Relaxed surfaces of BaTe3O9 (P21/m)

Miller indices refer to the conventional cell with roughly a = 8.7 Å, b = 7.3 Å, c = 7.0 Å, beta = 112.9°. A slab's termination, or an adsorbate's site, needn't be the most stable one. Unless it was free, the lattice is the bulk crystal's, which may come from another functional.

A (001) slab (4 Ba, 36 O and 12 Te atoms), relaxed in r2SCAN:
52
Lattice="7.3255 0 0 0 8.5481 0 0 0 29.0365" pbc="T T F"
O 5.494 4.951 8.255
Ba 1.831 4.956 9
O 3.901 3.425 9.912
O 7.087 3.425 9.912
Te 5.494 4.895 10.042
O 3.926 6.384 10.011
O 7.062 6.384 10.011
O 4.013 0.592 10.16
O 6.975 0.592 10.16
O 1.831 2.206 10.656
O 1.831 7.523 10.773
Te 0.001 2.14 11.29
Te 3.662 2.14 11.29
Te 3.669 7.66 11.392
Te 7.319 7.66 11.392
O 5.494 2.302 11.848
O 5.494 7.546 12.013
O 0.362 0.651 12.553
O 3.301 0.651 12.553
Te 1.831 4.984 12.591
O 0.35 3.338 12.718
O 3.313 3.338 12.718
O 0.317 6.406 12.801
O 3.345 6.406 12.801
Ba 5.494 4.772 14.185
O 1.831 4.749 14.375
O 5.494 2.087 14.662
Ba 1.831 2.063 14.851
O 3.98 0.43 16.236
O 7.008 0.43 16.236
O 4.013 3.498 16.319
O 6.975 3.498 16.319
Te 5.494 1.852 16.446
O 4.024 6.184 16.484
O 6.964 6.184 16.484
O 1.831 7.838 17.024
O 1.831 4.534 17.188
Te 0.006 7.724 17.644
Te 3.657 7.724 17.644
Te -0.001 4.695 17.747
Te 3.663 4.695 17.747
O 5.494 7.861 18.263
O 5.494 4.629 18.38
O 0.35 6.244 18.877
O 3.313 6.244 18.877
O 0.264 0.452 19.026
O 3.399 0.452 19.026
Te 1.831 1.94 18.994
O 0.238 3.41 19.124
O 3.425 3.41 19.124
Ba 5.494 1.88 20.036
O 1.831 1.884 20.781

A (001) slab (4 Ba, 36 O and 12 Te atoms), relaxed in r2SCAN:
52
Lattice="7.3255 0 0 0 8.5481 0 0 0 29.3269" pbc="T T F"
O 5.494 5.099 8.436
Ba 5.494 7.664 8.487
O 4.039 3.237 9.904
O 6.95 3.237 9.904
Te 5.494 4.643 10.197
O 4.043 6.428 10.233
O 6.945 6.428 10.233
O 4.006 0.483 10.294
O 6.982 0.483 10.294
O 1.831 2.087 10.741
O 1.831 7.509 11.06
Te 0.001 2.083 11.365
Te 3.661 2.083 11.365
Te 3.664 7.589 11.652
Te 7.324 7.589 11.652
O 5.494 2.167 11.963
O 5.494 7.616 12.304
O 0.359 0.653 12.693
O 3.304 0.653 12.693
O 0.327 3.331 12.739
O 3.336 3.331 12.739
Te 1.831 4.91 12.678
O 0.297 6.338 13.037
O 3.366 6.338 13.037
Ba 5.494 4.834 14.388
O 1.831 4.603 14.46
Ba 1.831 2.001 14.939
O 5.494 2.232 14.867
O 3.96 0.497 16.29
O 7.028 0.497 16.29
Te 5.494 1.925 16.649
O 3.99 3.505 16.588
O 6.999 3.505 16.588
O 4.021 6.182 16.634
O 6.967 6.182 16.634
O 1.831 7.768 17.023
O 1.831 4.668 17.364
Te 0.002 7.795 17.675
Te 3.661 7.795 17.675
Te 3.664 4.753 17.962
Te 7.324 4.753 17.962
O 5.494 7.875 18.267
O 5.494 4.749 18.586
O 0.343 6.352 19.033
O 3.319 6.352 19.033
O 0.381 0.408 19.094
O 3.282 0.408 19.094
Te 1.831 2.193 19.13
O 0.376 3.599 19.423
O 3.287 3.599 19.423
Ba 1.831 7.72 20.84
O 1.831 1.737 20.891

A (100) slab (4 Ba, 36 O and 12 Te atoms), relaxed in r2SCAN:
52
Lattice="6.9065 0 0 0 7.3255 0 0 0 33.478" pbc="T T F"
O 5.424 5.494 8.25
Te 0.286 5.494 8.554
O 0.198 4.067 9.828
O 0.198 6.921 9.828
O 2.9 0.276 10.73
O 2.9 3.386 10.73
Ba 4.464 5.494 10.937
O 0.561 1.831 11.153
Te 1.254 0.056 11.439
Te 1.254 3.607 11.439
O 1.734 5.494 11.665
O 6.41 3.989 12.329
O 6.41 6.999 12.329
O 1.673 0.39 13.345
O 1.673 3.273 13.345
O 6.215 1.831 14.055
Te 6.86 0.006 14.197
Te 6.86 3.657 14.197
O 0.428 5.494 14.511
O 5.068 3.984 14.763
O 5.068 7.004 14.763
Ba 3.245 1.831 15.565
O 3.031 5.494 15.701
O 0.753 0.327 15.879
O 0.753 3.336 15.879
Te 4.77 5.494 16.189
Te 0.017 1.831 17.289
O 4.035 3.989 17.599
O 4.035 6.999 17.599
O 1.756 1.831 17.777
Ba 1.542 5.494 17.913
O 6.625 0.321 18.715
O 6.625 3.341 18.715
O 4.359 1.831 18.967
Te 4.833 3.668 19.281
Te 4.833 7.32 19.281
O 5.478 5.494 19.423
O 3.115 4.053 20.133
O 3.115 6.935 20.133
O 5.283 0.327 21.149
O 5.283 3.336 21.149
O 3.053 1.831 21.813
Te 3.533 3.718 22.039
Te 3.533 7.27 22.039
O 4.226 5.494 22.325
Ba 0.323 1.831 22.541
O 1.887 3.939 22.748
O 1.887 7.049 22.748
O 4.589 0.405 23.65
O 4.589 3.258 23.65
Te 4.501 1.831 24.924
O 6.27 1.831 25.228
